Relaxed structures: amorphous SiO2/HfO2 with an oxide layer of 75% Ba and 25% Sm

Each slab has the added oxide between SiO2 below and HfO2 above. Learned potentials melted, quenched and relaxed it. DFT then relaxed only its middle, for up to 12 steps.

A slab (Ba6Hf24O105Si24Sm2), relaxed in r2SCAN:
161
Lattice="10.5 0 0 0 10.5 0 0 0 30" pbc="T T F"
O 7.549 8.555 5.406
O 10.416 8.448 5.543
O 9.002 6.321 5.587
O 5.518 10.246 5.75
O 6.22 2.295 5.937
Si 8.935 7.883 5.947
O 3.552 1.296 6.047
O 8.865 1.651 6.13
O 2.024 6.709 6.199
O 2.268 9.375 6.159
O 0.997 1.225 6.276
O 0.493 4.634 6.345
Si 5.123 1.172 6.427
O 8.237 4.099 6.397
Si 1.264 8.144 6.446
Si 6.49 9.203 6.485
Si 7.66 2.62 6.649
Si 9.44 5.14 6.615
Si 2.34 0.419 6.681
Si 10.136 1.412 7.1
Si 1.809 5.321 7.066
O 5.609 8.139 7.34
O 3.163 4.462 7.368
O 7.305 10.165 7.533
O 8.773 8.165 7.555
O 9.89 0.076 7.979
O 0.75 8.021 7.995
O 5.156 1.197 8.065
O 10.246 2.674 8.129
O 9.471 5.821 8.093
O 2.434 0.303 8.291
O 7.465 2.416 8.253
Si 8.641 9.618 8.257
O 1.423 5.681 8.619
O 5.323 3.706 8.765
Si 4.047 4.688 8.76
O 4.529 6.225 8.771
Si 0.167 6.698 8.791
Si 5.025 7.752 8.816
Si 6.013 2.256 8.962
O 3.753 8.69 9.232
Si 2.844 9.956 9.587
Si 10.249 2.904 9.747
O 8.398 9.465 9.828
O 6.202 7.902 9.94
O 3.255 4.333 10.135
O 1.269 2.524 10.228
O 10.266 7.207 10.24
O 10.1 4.434 10.365
O 3.717 0.445 10.527
O 6.117 1.671 10.457
O 9.079 2.121 10.547
O 1.609 9.454 10.476
Si 7.312 8.74 10.771
Si 2.287 3.466 11.07
O 7.321 4.088 11.503
Si 9.781 7.511 11.749
O 8.158 7.746 11.742
O 6.597 9.836 11.689
Si 8.274 2.887 11.8
Si 6.297 0.91 11.884
Si 3.464 0.905 12.043
O 3.126 2.494 12.05
Si 10.36 4.638 11.98
O 1.474 4.407 12.14
Si 1.689 9.092 12.085
O 0.08 8.754 12.392
O 7.529 1.656 12.63
O 9.996 6.104 12.552
O 2.579 7.919 12.594
O 2.274 0.056 12.729
O 4.924 0.88 12.783
O 9.551 3.448 12.751
Ba 6.084 5.755 12.997
O 4.798 4.244 14.463
Ba 2.637 3.086 14.73
Ba 1.734 7.079 14.976
O 4.633 7.097 15.179
O 7.198 5.31 15.422
Ba 8.674 2.583 15.616
O 9.858 7.889 15.597
Ba 4.73 9.681 15.792
O 10.315 0.484 15.947
O 10.259 4.869 15.912
Hf 4.926 5.437 16.038
O 2.895 1.172 16.233
Hf 8.788 6.252 16.192
O 7.41 0.461 16.399
O 2.972 5.007 16.393
O 7.51 7.994 16.4
Hf 8.934 9.541 16.553
O 2.099 8.907 16.753
Hf 1.392 0.459 17.238
Sm 1.26 4.492 17.824
O 5.538 5.717 18.104
O 8.271 5.788 18.128
O 0.745 2.255 18.167
O 5.793 2.59 18.168
O 8.352 2.676 18.201
O 0.389 6.516 18.245
O 10.478 9.549 18.171
O 5.445 9.659 18.195
O 8.077 9.636 18.423
Hf 6.848 0.874 18.543
Sm 6.857 7.736 18.528
Hf 1.531 8.188 18.585
Hf 6.939 4.164 18.816
O 2.599 10.203 19.056
O 3.315 7.63 19.244
O 2.943 4.783 19.306
Ba 3.49 2.342 19.677
Hf 9.692 2.502 19.821
Hf 4.327 5.94 19.887
Hf 9.559 6.043 19.888
Hf 4.316 9.467 19.853
Hf 9.432 9.67 19.976
O 8.256 0.942 20.055
O 8.477 7.731 20.073
O 0.352 4.292 20.163
O 8.359 4.319 20.205
O 5.503 0.636 20.251
O 0.263 0.8 20.401
O 5.635 4.406 20.358
O 5.514 7.793 20.38
O 0.487 7.989 20.373
O 4.408 2.564 22.013
O 9.66 2.568 22.003
O 4.409 6.061 22.012
O 9.661 6.06 22.002
O 4.413 9.561 22.011
O 9.664 9.56 22.002
O 1.688 2.556 22.204
O 6.935 2.56 22.207
O 1.688 6.056 22.206
O 6.937 6.059 22.208
O 1.69 9.557 22.201
O 6.938 9.559 22.203
Hf 0.578 0.805 22.486
Hf 5.825 0.808 22.496
Hf 0.575 4.306 22.489
Hf 5.823 4.31 22.498
Hf 0.578 7.805 22.487
Hf 5.826 7.81 22.496
Hf 3.159 2.555 23.597
Hf 8.413 2.559 23.59
Hf 3.16 6.055 23.597
Hf 8.414 6.057 23.591
Hf 3.16 9.555 23.594
Hf 8.414 9.558 23.588
O 2.013 0.804 24.018
O 4.456 0.809 23.968
O 7.268 0.808 24.017
O 9.708 0.811 23.956
O 2.013 4.304 24.019
O 4.453 4.31 23.971
O 7.266 4.309 24.021
O 9.706 4.311 23.963
O 2.013 7.807 24.018
O 4.456 7.808 23.967
O 7.267 7.81 24.019
O 9.708 7.808 23.959

A slab (Ba6Hf24O105Si24Sm2), relaxed in r2SCAN:
161
Lattice="10.5 0 0 0 10.5 0 0 0 30" pbc="T T F"
O 5.884 4.93 5.429
O 6.747 2.186 5.515
O 7.482 9.965 5.581
O 4.007 6.961 5.714
O 6.456 7.503 5.727
O 4.28 2.982 5.878
O 2.08 8.963 5.921
O 2.395 1.121 5.997
Si 5.82 3.424 6.085
O 1.711 3.65 6.081
O 1.597 6.34 6.051
Si 5.43 6.338 6.157
Si 7.099 0.85 6.382
Si 2.645 7.499 6.403
O 8.898 7.745 6.44
Si 7.484 8.54 6.393
Si 2.865 2.581 6.518
O 9.919 5.189 6.5
Si 1.023 4.974 6.692
Si 1.762 10.338 6.752
O 0.201 0.15 7.081
O 5.765 0.5 7.281
Si 9.241 6.435 7.33
O 8.332 1.097 7.402
O 6.34 3.605 7.626
O 5.428 6.012 7.772
O 7.07 8.876 7.941
O 7.943 5.783 8.021
O 2.886 7.628 8.008
O 3.097 2.569 8.117
Si 9.657 0.679 8.212
O 2.472 10.2 8.196
O 1.308 4.886 8.294
Si 6.574 5.019 8.409
O 10.321 6.966 8.451
Si 6.027 9.979 8.532
Si 3.154 8.936 8.93
O 10.076 2.051 9.006
O 4.735 9.194 9.06
Si 0.535 5.707 9.452
O 9.477 10.261 9.563
Si 3.171 2.679 9.693
O 6.559 0.329 9.826
O 6.467 4.917 9.983
O 4.374 1.685 10.078
Si 0.185 2.708 10.281
O 3.519 4.125 10.345
O 10.393 4.343 10.287
O 1.749 2.315 10.367
O 2.636 8.94 10.428
O 1.356 6.466 10.591
Si 5.781 1.36 10.807
Si 9.63 0.093 11.207
O 6.699 2.647 11.185
O 9.968 1.765 11.437
Si 6.622 4.285 11.479
O 0.473 9.773 11.666
Si 2.008 9.337 11.855
Si 3.694 4.187 11.968
O 8.447 10.125 12.143
O 5.282 0.773 12.248
Si 1.545 6.438 12.239
O 5.218 4.576 12.279
O 7.806 4.885 12.32
O 2.797 0.045 12.592
O 3.375 2.713 12.63
O 2.685 5.285 12.598
O 2.091 7.924 12.671
O 0.194 6.071 12.953
Si 3.88 1.169 13.055
Ba 8.668 7.55 13.281
Ba 9.739 3.675 13.419
Ba 7.208 0.793 14.287
O 4.209 1.239 14.595
O 9.485 1.556 15.014
Ba 2.861 3.655 15.634
O 9.385 7.373 15.608
O 9.839 4.232 15.839
O 6.268 9.525 15.795
O 5.162 4.606 16.105
O 7.185 2.734 16.622
Ba 4.92 7.248 16.63
Hf 9.839 2.374 16.708
Sm 4.642 0.393 16.751
Hf 9.89 5.974 16.796
O 1.235 2.238 16.939
Si 6.455 4.164 16.93
O 7.474 5.459 17.005
O 1.441 5.821 16.988
O 3.332 9.263 17.358
O 3.74 2.257 17.562
Ba 8.186 9.136 17.586
O 9.366 0.994 18.191
O 9.135 6.857 18.513
O 5.986 0.407 18.637
O 6.101 4.052 18.637
O 8.786 4.015 18.801
O 6.371 7.379 18.798
Hf 2.228 2.38 18.862
O 0.853 3.978 18.853
O 0.963 7.638 18.858
O 1.497 0.423 19.025
Sm 7.544 2.078 18.97
Hf 1.963 5.769 18.957
Hf 2.34 9.067 19.069
Hf 7.571 5.684 19.189
O 3.549 7.094 19.19
O 3.335 4.348 19.385
O 9.16 9.309 20.065
Hf 10.325 0.48 20.302
O 3.814 1.976 20.251
O 3.852 9.357 20.334
Hf 5.109 0.412 20.437
Hf 4.911 3.758 20.382
Hf 10.077 3.896 20.432
Hf 10.081 7.548 20.387
Hf 5.159 7.636 20.362
O 9.082 2.097 20.629
O 1.08 2.299 20.817
O 5.996 5.658 20.768
O 1.002 5.773 20.785
O 8.867 5.762 20.755
O 6.263 2.228 20.858
O 1.052 9.176 20.9
O 6.301 9.229 20.917
O 5.111 0.476 22.507
O 10.36 0.479 22.505
O 5.107 3.966 22.509
O 10.356 3.966 22.515
O 5.109 7.466 22.503
O 10.358 7.465 22.505
O 2.384 0.469 22.696
O 7.634 0.473 22.703
O 2.381 3.965 22.709
O 7.632 3.969 22.712
O 2.38 7.463 22.693
O 7.631 7.471 22.7
Hf 1.264 2.216 22.995
Hf 6.516 2.22 22.997
Hf 1.264 5.713 22.994
Hf 6.516 5.719 22.992
Hf 1.268 9.217 22.982
Hf 6.519 9.221 22.99
Hf 3.85 0.466 24.086
Hf 9.104 0.47 24.09
Hf 3.852 3.964 24.092
Hf 9.1 3.968 24.098
Hf 3.849 7.464 24.082
Hf 9.1 7.469 24.087
O 10.392 9.221 24.449
O 2.701 2.212 24.521
O 5.14 2.218 24.466
O 7.952 2.219 24.526
O 10.392 2.216 24.469
O 2.702 5.719 24.518
O 5.14 5.718 24.458
O 7.95 5.724 24.52
O 10.391 5.721 24.466
O 2.701 9.214 24.507
O 5.14 9.217 24.454
O 7.953 9.22 24.518

A slab (Ba6Hf24O105Si24Sm2), relaxed in r2SCAN:
161
Lattice="10.5 0 0 0 10.5 0 0 0 30" pbc="T T F"
O 0.84 8.941 5.395
O 9.098 7.178 5.637
O 5.346 7.885 5.714
O 3.725 9.862 5.658
O 6.382 10.398 5.849
O 8.989 4.465 5.899
O 1.665 0.791 5.962
O 8.192 1.866 6.054
O 2.261 3.598 6.126
O 4.191 5.452 6.09
O 6.791 5.821 6.115
Si 2.143 9.735 6.099
Si 9.937 8.491 6.174
Si 5.168 9.394 6.282
O 8.937 9.77 6.263
Si 8.383 5.905 6.384
Si 5.375 6.476 6.512
Si 7.77 0.373 6.563
Si 1.586 2.216 6.724
Si 9.028 3.075 6.751
O 0.037 2.566 6.93
Si 2.922 4.879 6.918
O 1.899 6.135 7.157
O 2.336 8.826 7.46
O 10.449 7.977 7.628
Si 1.474 7.513 7.937
O 5.347 9.317 7.91
O 8.534 5.994 8.009
O 2.355 1.893 8.11
O 5.153 6.781 8.11
O 7.542 0.557 8.158
O 8.458 3.424 8.249
O 3.437 4.273 8.349
Si 5.214 8.133 9.025
Si 8.52 4.809 9.12
Si 2.932 2.97 9.164
O 1.393 7.101 9.505
Si 7.829 0.579 9.755
O 9.979 5.121 9.769
O 3.92 8.16 10.048
O 4.006 2.288 10.135
O 1.784 3.603 10.133
O 6.384 8.134 10.15
O 9.093 10.083 10.111
O 7.992 2.053 10.403
O 7.525 4.619 10.375
Si 0.265 6.359 10.431
O 6.512 0.067 10.53
O 3.461 5.654 10.596
O 9.729 7.497 10.882
Si 2.337 4.662 11.24
Si 7.351 3.253 11.287
Si 3.89 7.047 11.254
Si 9.398 9.035 11.354
Si 6.488 9.211 11.424
Si 4.298 2.622 11.723
O 5.797 3.248 11.692
O 1.054 5.586 11.666
O 7.933 8.881 12.104
O 5.21 7.005 12.237
O 3.208 3.786 12.278
O 10.404 9.493 12.476
O 2.919 7.342 12.562
O 5.497 9.636 12.643
O 4.088 1.473 12.75
O 8.213 3.307 12.675
Ba 2.476 10.047 12.907
O 6.856 1.328 13.648
Si 4.221 7.021 13.639
O 9.494 1.149 13.803
Si 8.257 2.156 13.916
Ba 9.116 5.614 13.978
Si 5.976 10.45 14.045
O 4.537 5.667 14.405
Hf 9.114 9.576 14.415
O 4.218 8.196 14.719
O 7.111 9.468 14.69
O 9.63 7.79 14.787
Ba 4.513 3.075 15.044
O 4.962 0.413 15.175
O 8.317 2.928 15.33
O 1.906 10.121 15.259
O 2.28 3.442 15.86
O 1.973 7.045 15.948
Ba 0.511 1.635 16.119
O 7.472 5.525 16.052
O 10.349 4.98 16.151
Hf 2.766 8.773 16.346
O 9.284 10.141 16.265
Sm 5.545 6.589 16.355
Hf 1.822 5.18 16.654
Ba 7.011 0.663 16.961
Hf 8.657 4.296 17.179
O 4.067 5.117 17.263
Ba 9.926 7.725 17.413
O 4.482 8.409 17.389
O 7.391 2.995 18.1
O 1.653 9.248 18.093
O 10.207 3.002 18.201
O 1.29 5.783 18.449
O 8.687 5.724 18.567
O 6.099 6.469 18.733
O 6.53 9.553 18.812
O 5.033 2.813 19.131
Hf 4.69 4.877 19.178
Hf 4.905 8.358 19.334
O 3.704 6.743 19.791
O 3.655 9.905 19.948
O 8.572 1.095 20.045
O 8.682 8.066 20.035
Hf 6.991 2.664 20.052
Hf 10.117 2.724 20.097
Hf 7.632 6.25 20.141
Hf 1.736 9.57 20.053
O 3.171 4.214 20.251
Hf 1.904 5.88 20.287
O 8.579 3.88 20.436
Hf 7.673 9.732 20.38
O 1.081 0.95 20.578
Sm 3.652 1.927 20.586
O 6.156 4.569 20.697
O 1.09 7.808 20.745
O 0.694 4.296 20.849
O 5.989 0.96 20.852
O 6.238 7.951 20.856
O 2.17 2.61 22.445
O 7.418 2.621 22.437
O 2.172 6.116 22.444
O 7.422 6.107 22.437
O 2.168 9.612 22.445
O 7.416 9.609 22.436
O 4.892 2.614 22.632
O 10.144 2.615 22.631
O 4.895 6.113 22.63
O 10.147 6.115 22.636
O 4.891 9.614 22.632
O 10.142 9.614 22.631
Hf 0.761 0.864 22.927
Hf 6.008 0.864 22.92
Hf 0.764 4.364 22.927
Hf 6.015 4.364 22.922
Hf 0.763 7.865 22.929
Hf 6.01 7.864 22.919
Hf 3.429 2.612 24.027
Hf 8.677 2.613 24.021
Hf 3.432 6.112 24.025
Hf 8.676 6.111 24.023
Hf 3.426 9.612 24.028
Hf 8.675 9.612 24.02
O 2.135 0.862 24.399
O 7.385 0.865 24.385
O 9.825 0.863 24.449
O 2.14 4.365 24.397
O 4.582 4.363 24.45
O 7.388 4.366 24.398
O 2.138 7.865 24.401
O 4.58 7.862 24.448
O 7.386 7.861 24.389
O 4.578 0.863 24.452
O 9.829 4.362 24.451
O 9.827 7.865 24.452

A slab (Ba6Hf24O105Si24Sm2), relaxed in r2SCAN:
161
Lattice="10.5 0 0 0 10.5 0 0 0 30" pbc="T T F"
O 9.739 0.756 5.34
O 1.187 9.284 5.469
O 9.006 8.667 5.668
O 8.738 3.546 5.766
O 8.251 6.157 5.751
Si 10.173 9.781 5.926
O 2.245 6.961 6.126
O 3.973 8.956 6.069
O 6.047 0.08 6.185
Si 9.345 2.083 6.25
O 5.645 2.652 6.276
O 3.972 4.904 6.276
O 6.487 8.022 6.338
Si 2.411 8.58 6.341
Si 8.047 7.609 6.465
Si 8.325 4.835 6.688
Si 5.438 9.182 6.744
O 3.032 2.526 6.794
O 0.265 2.458 6.916
Si 4.377 3.445 6.908
Si 6.451 1.424 6.988
O 8.058 1.578 7.111
Si 2.793 5.747 7.055
Si 1.647 2.975 7.549
O 1.712 4.614 7.527
O 6.914 4.845 7.535
O 10.213 9.863 7.547
O 9.506 5.06 7.801
O 2.159 9.079 7.877
O 8.411 7.379 8.074
O 3.34 6.514 8.367
O 5.422 9.258 8.387
O 5.941 1.275 8.521
O 4.755 3.789 8.468
O 0.404 7.352 8.47
Si 0.667 8.96 8.491
Si 9.608 6.411 8.699
Si 6.05 4.673 8.916
O 1.731 2.239 8.978
Si 4.576 7.522 8.955
O 5.7 6.383 9.187
O 8.233 10.402 9.551
Si 6.785 0.653 9.902
O 0.334 9.507 9.96
O 6.801 4.352 10.251
O 9.28 6.115 10.252
O 4.007 8.182 10.322
Si 0.937 2.485 10.374
O 0.256 3.958 10.409
Si 9.544 10.445 10.534
O 10.254 1.412 10.601
O 5.906 9.992 10.73
O 7.178 1.664 11.058
O 3.315 0.104 11.177
Si 4.48 9.473 11.239
Si 10.056 5.102 11.308
O 2.064 2.44 11.512
Ba 7.022 7.078 11.752
O 0.639 6.099 11.976
O 9.328 9.798 11.973
Si 3.137 1.421 12.208
Sm 6.297 3.357 12.211
O 9.001 4.559 12.412
O 4.535 2.078 12.487
Ba 1.378 9.077 12.537
O 5.286 5.343 12.683
O 4.5 8.794 12.705
O 2.82 6.234 13.275
O 2.356 0.82 13.491
Si 1.228 6.104 13.534
Si 4.247 5.679 13.896
O 6.74 8.673 13.896
Ba 8.075 0.352 13.99
O 7.438 2.984 14.175
O 0.677 7.438 14.234
Si 5.186 8.525 14.233
Hf 9.563 3.726 14.287
O 0.717 4.772 14.269
O 10.311 1.979 14.546
O 4.911 6.96 14.679
O 3.927 4.512 14.942
Hf 1.828 1.645 15.304
O 4.453 9.426 15.307
Si 7.303 3.121 15.836
O 8.648 4.064 16.024
O 3.688 1.698 16.176
O 1.388 0.044 16.263
O 7.568 1.632 16.47
O 1.722 3.229 16.505
O 5.942 3.53 16.54
Hf 3.735 3.715 16.792
Ba 0.689 7.765 16.849
Sm 3.519 10.148 17.211
Ba 10.091 2.099 17.896
O 3.109 5.361 17.909
Hf 6.5 1.908 18.302
O 0.041 5.8 18.384
O 2.39 8.648 18.55
O 5.038 0.363 18.719
O 4.706 3.177 18.657
O 7.86 3.297 18.784
O 7.888 0.454 18.908
O 10.003 8.639 19.084
Hf 1.861 5.337 19.378
O 1.335 0.598 19.543
O 1.388 3.463 19.575
Hf 9.657 6.673 19.881
O 7.819 7.617 19.951
Hf 1.332 9.133 20.201
Hf 8.369 9.57 20.207
O 6.208 2.079 20.545
O 1.081 7.013 20.464
Hf 4.718 3.595 20.611
Ba 5.356 7.26 20.633
Hf 4.784 0.481 20.67
O 9.765 2.189 20.741
Hf 8.211 3.401 20.718
Hf 1.272 2.02 20.879
O 3.299 5.039 20.943
O 3.435 2.03 20.988
O 9.517 4.958 20.994
O 6.424 4.703 21.137
O 3.168 9.787 21.127
O 6.439 9.863 21.137
O 10.077 9.916 21.224
O 1.254 3.382 22.809
O 4.779 3.383 22.811
O 8.267 3.38 22.814
O 1.269 8.633 22.807
O 4.789 8.635 22.804
O 8.279 8.632 22.809
O 1.27 0.661 23
O 4.774 0.662 22.998
O 8.273 0.662 23.007
O 1.271 5.908 23.007
O 4.777 5.91 23.008
O 8.273 5.911 23.013
Hf 3.022 4.802 23.291
Hf 6.525 4.797 23.3
Hf 10.019 4.796 23.298
Hf 6.525 10.047 23.288
Hf 10.021 10.047 23.291
Hf 3.023 10.051 23.284
Hf 1.266 2.134 24.392
Hf 4.771 2.133 24.393
Hf 8.269 2.134 24.4
Hf 1.275 7.385 24.393
Hf 4.78 7.388 24.392
Hf 8.277 7.387 24.399
O 3.02 0.993 24.81
O 6.516 0.987 24.815
O 10.022 0.988 24.817
O 3.013 3.432 24.759
O 6.519 3.43 24.777
O 10.012 3.431 24.775
O 3.026 6.246 24.816
O 6.524 6.242 24.824
O 10.028 6.24 24.822
O 3.03 8.685 24.756
O 6.53 8.684 24.767
O 10.026 8.683 24.77

A slab (Ba6Hf24O105Si24Sm2), relaxed in r2SCAN:
161
Lattice="10.5 0 0 0 10.5 0 0 0 30" pbc="T T F"
O 8.508 2.124 5.522
O 8 7.351 5.533
O 0.157 7.94 5.489
O 2.84 7.321 5.572
O 0.565 1.267 5.676
O 5.411 6.386 5.737
O 2.162 9.77 5.686
O 5.884 2.443 5.761
O 3.276 1.653 5.893
O 7.429 4.682 5.89
O 9.048 9.944 5.888
Si 1.643 8.293 6.069
Si 9.2 8.319 6.139
Si 9.534 1 6.155
Si 7.337 3.072 6.195
Si 6.974 6.236 6.208
Si 1.981 0.748 6.302
Si 3.934 6.487 6.431
Si 4.66 1.943 6.711
O 3.195 5.057 6.656
O 4.979 0.571 7.527
O 9.196 7.953 7.742
O 1.437 8.235 7.666
O 9.583 1.3 7.758
O 7.467 2.858 7.803
O 4.41 3.12 7.8
O 7.012 6.582 7.81
O 1.915 0.639 7.947
Si 3.121 4.091 7.944
O 4.149 7.168 7.873
O 1.792 3.168 8.076
O 7.395 0.229 8.373
Si 8.22 1.629 8.561
Si 5.835 0.018 8.78
Si 8.152 7.243 8.77
Si 1.863 1.843 9.039
Si 1.494 9.263 8.966
O 5.443 9.009 9.126
Si 4.185 8.014 9.206
O 3.306 4.967 9.268
O 2.999 9.105 9.491
O 8.864 6.053 9.612
O 7.804 8.431 9.799
O 0.709 1.238 9.923
O 3.168 2 10.002
O 5.688 0.96 10.117
O 8.223 2.025 10.11
O 0.44 8.967 10.096
O 4.161 7.044 10.492
Si 3.809 5.431 10.732
O 0.067 4.356 10.942
Si 6.968 1.46 11.011
Si 9.518 5.634 11.084
O 5.156 4.692 11.212
Si 7.707 8.96 11.332
O 0.19 6.764 11.404
O 7.606 0.094 11.589
Si 2.99 1.842 11.645
O 2.589 5.15 11.741
Si 0.187 8.329 11.676
O 6.442 8.328 11.997
O 9.141 8.734 12.023
O 6.687 2.612 12.063
O 1.665 2.704 12.077
Si 1.216 4.283 12.105
O 2.832 0.375 12.222
O 8.465 5.41 12.226
Ba 10.198 0.951 12.412
O 4.178 2.599 12.411
Sm 4.344 9.081 12.378
Si 5.428 3.61 12.453
O 1.054 8.986 12.807
O 4.037 7.359 13.52
O 0.753 4.599 13.579
O 5.592 4.345 13.819
Ba 6.779 6.588 13.772
O 5.239 10.139 14.229
Ba 3.062 5.439 14.688
O 9.581 1.45 14.913
Ba 9.164 4.143 15.031
Ba 2.379 10.226 14.953
O 8.564 7.592 15.594
Si 5.639 9.604 15.668
O 2.367 7.823 15.83
O 5.802 7.97 15.79
O 7.039 10.169 16.334
Sm 0.087 7.773 16.447
Hf 8.773 0.753 16.55
O 0.158 5.54 16.678
O 4.338 9.843 16.662
O 7.741 2.442 16.887
O 7.401 5.425 16.867
O 0.198 10.101 16.85
O 4.341 5.905 16.966
Hf 7.338 7.359 17.158
Hf 3.739 7.805 17.223
O 5.371 3.497 18.172
Hf 7.291 3.893 18.157
O 9.036 8.033 18.173
O 2.144 3.611 18.303
O 9.446 3.715 18.406
O 2.259 6.229 18.392
O 5.676 8.124 18.356
O 2.18 8.72 18.431
Hf 0.584 4.942 18.49
O 9.313 0.883 18.576
Hf 3.872 4.727 18.594
O 2.552 0.893 18.842
Hf 0.801 10.343 18.844
Ba 5.212 0.433 19.05
O 7.41 6.304 19.493
O 4.129 6.261 19.904
O 0.243 6.425 19.85
Hf 2.158 2.443 20.036
Hf 9.382 2.401 19.955
Hf 2.21 7.507 20.012
Hf 9.012 7.462 20.068
O 7.548 3.217 20.162
Hf 5.741 7.398 20.199
O 0.529 1.235 20.333
O 0.437 8.921 20.331
O 3.789 3.567 20.387
O 0.511 3.734 20.383
O 3.985 8.755 20.445
O 7.414 8.755 20.466
O 2.199 0.154 22.016
O 5.696 0.162 22.013
O 9.193 0.158 22.013
O 2.198 5.406 22.017
O 5.695 5.413 22.015
O 9.197 5.407 22.012
O 2.196 2.877 22.209
O 5.695 2.885 22.207
O 9.197 2.88 22.209
O 2.196 8.127 22.21
O 5.696 8.135 22.213
O 9.196 8.13 22.204
Hf 0.447 3.994 22.498
Hf 3.945 3.998 22.498
Hf 7.447 3.998 22.496
Hf 0.447 9.243 22.495
Hf 3.945 9.246 22.5
Hf 7.447 9.248 22.496
Hf 2.196 1.408 23.6
Hf 5.695 1.412 23.597
Hf 9.195 1.409 23.598
Hf 2.195 6.658 23.602
Hf 5.695 6.661 23.601
Hf 9.195 6.66 23.596
O 0.444 0.114 23.967
O 3.947 0.116 23.973
O 7.446 0.116 23.971
O 0.446 2.555 24.028
O 3.945 2.557 24.024
O 7.445 2.559 24.022
O 0.446 5.364 23.97
O 3.947 5.365 23.973
O 7.446 5.366 23.97
O 0.443 7.806 24.024
O 3.944 7.807 24.028
O 7.449 7.809 24.023

A slab (Ba6Hf24O105Si24Sm2), relaxed in r2SCAN:
161
Lattice="10.5 0 0 0 10.5 0 0 0 30" pbc="T T F"
O 2.934 7.616 5.258
O 2.021 5.082 5.411
O 2.283 10.496 5.626
O 10.009 3.853 5.777
O 4.697 5.555 5.816
Si 3.159 6.142 5.942
O 1.854 2.555 6.031
O 7.084 4.106 6.032
Si 2.674 8.983 6.14
Si 1.091 3.98 6.21
O 6.705 0.15 6.39
Si 2.622 1.268 6.61
O 4.266 1.364 6.597
Si 8.585 3.684 6.623
O 9.384 10.019 6.587
Si 6.032 5.204 6.706
O 4.204 9.258 6.717
Si 5.177 0.056 6.997
O 8.49 2.088 6.967
O 6.965 6.523 6.959
O 1.292 8.655 6.971
Si 8.154 0.487 7.118
O 9.471 7.399 7.19
Si 10.236 8.835 7.382
O 2.877 6.383 7.529
O 1.141 4.42 7.776
O 8.774 4.814 7.803
Si 8.352 6.4 7.822
O 2.164 1.002 8.169
O 5.543 4.683 8.18
Si 2.068 5.465 8.592
O 5.476 10.496 8.559
O 8.065 0.122 8.696
O 10.206 9.215 8.963
O 8.039 6.792 9.345
O 3.203 4.737 9.47
O 2.371 9.498 9.476
Si 4.8 4.457 9.568
O 1.075 6.252 9.589
Si 2.318 0.693 9.768
O 4.98 2.884 9.939
Si 5.163 9.916 10.023
Si 0.878 9.374 10.059
O 4.909 8.43 10.343
Si 7.961 10.44 10.339
O 0.84 0.446 10.549
O 3.936 0.5 10.509
O 2.473 2.253 10.559
O 5.359 5.364 10.756
O 6.395 0.082 10.87
Si 8.28 7.288 10.859
O 8.372 8.913 10.853
Si 4.045 2.114 11.005
Si 0.775 6.687 11.145
O 8.592 1.129 11.184
Ba 10.186 3.055 11.163
O 0.936 8.297 11.231
O 9.656 6.519 11.38
O 7.45 3.992 11.708
O 7.194 6.709 11.911
Si 6.451 5.194 12.023
O 1.647 5.943 12.227
Ba 4.085 7.325 12.373
O 4.546 2.258 12.489
Sm 6.943 1.924 12.774
O 5.517 5.228 13.327
O 0.175 3.729 13.536
O 9.979 0.998 13.816
O 0.438 8.786 13.843
Ba 2.833 3.767 14.061
O 7.913 3.17 14.321
Ba 10.009 6.154 14.278
O 6.935 0.46 14.444
O 2.993 8.081 14.639
Si 10.294 10.147 14.551
Hf 9.711 2.752 14.957
Si 1.589 8.692 15.057
O 9.025 9.554 15.381
O 1.244 10.279 15.477
O 1.746 5.38 15.68
Si 7.737 0.078 15.757
O 1.091 2.536 16.003
O 9.634 4.406 16.239
Ba 6.769 4.607 16.261
O 1.087 7.801 16.284
O 8.552 1.291 16.526
Hf 3.075 6.809 16.513
O 7.163 7.202 16.518
O 4.11 5.168 16.729
O 4.582 8.193 16.826
O 6.814 9.778 16.84
Hf 0.942 4.259 17.119
Si 6.189 8.265 17.165
O 5.186 2.844 17.456
Sm 1.937 0.995 17.567
O 4.08 0.226 17.714
Ba 9.49 8.184 17.967
O 2.418 3.283 18.343
O 7.99 3.322 18.359
O 2.772 7.053 18.438
O 10.419 0.176 18.468
Hf 4.327 4.26 18.626
O 0.474 5.672 18.56
Hf 5.467 1.298 18.702
Hf 8.9 1.544 18.684
O 10.493 3.003 18.769
O 5.997 8.285 18.82
Hf 3.887 8.955 18.925
O 5.675 5.576 19.016
O 2.12 9.729 19.011
O 8.222 6.384 19.212
O 7.247 0.641 19.276
Hf 9.118 4.661 19.311
O 5.087 2.814 20.008
Hf 1.636 6.638 20.171
O 0.435 8.175 20.21
O 4.762 10.421 20.199
Hf 1.422 3.29 20.275
Hf 6.602 6.865 20.291
O 2.863 4.769 20.416
Hf 0.744 10.192 20.455
O 2.106 1.4 20.589
O 9.714 1.21 20.686
O 3.388 7.865 20.669
O 7.744 8.7 20.783
O 8.012 4.107 20.893
O 0.045 4.748 20.893
Hf 6.393 9.991 21.469
O 5.347 5.355 21.638
Hf 6.245 3.431 21.654
O 7.025 1.587 21.916
O 7.751 6.501 21.994
O 5.712 8.053 22.188
O 2.184 9.861 22.186
O 1.82 3.217 22.311
O 2.038 6.476 22.326
O 10.195 9.836 22.31
Hf 3.396 1.225 22.448
Hf 9.002 1.082 22.6
O 4.444 3.043 22.601
Hf 3.338 4.837 22.625
Hf 9.035 4.904 22.566
O 10.081 6.695 22.564
Hf 3.627 8.261 22.635
O 9.69 3 22.805
O 4.623 10.185 22.873
Hf 8.697 8.204 22.971
O 7.694 9.998 22.969
O 7.125 4.417 23.345
Hf 6.252 6.281 23.424
O 4.257 6.428 23.686
Hf 1.003 9.934 23.899
Hf 0.827 3.049 24.005
Hf 0.941 6.587 24.025
O 2.215 1.266 24.111
O 10.211 1.084 24.293
O 2.207 4.692 24.334
O 10.231 4.875 24.346
O 2.296 8.313 24.265
O 7.527 7.408 24.376
O 10.269 8.345 24.449
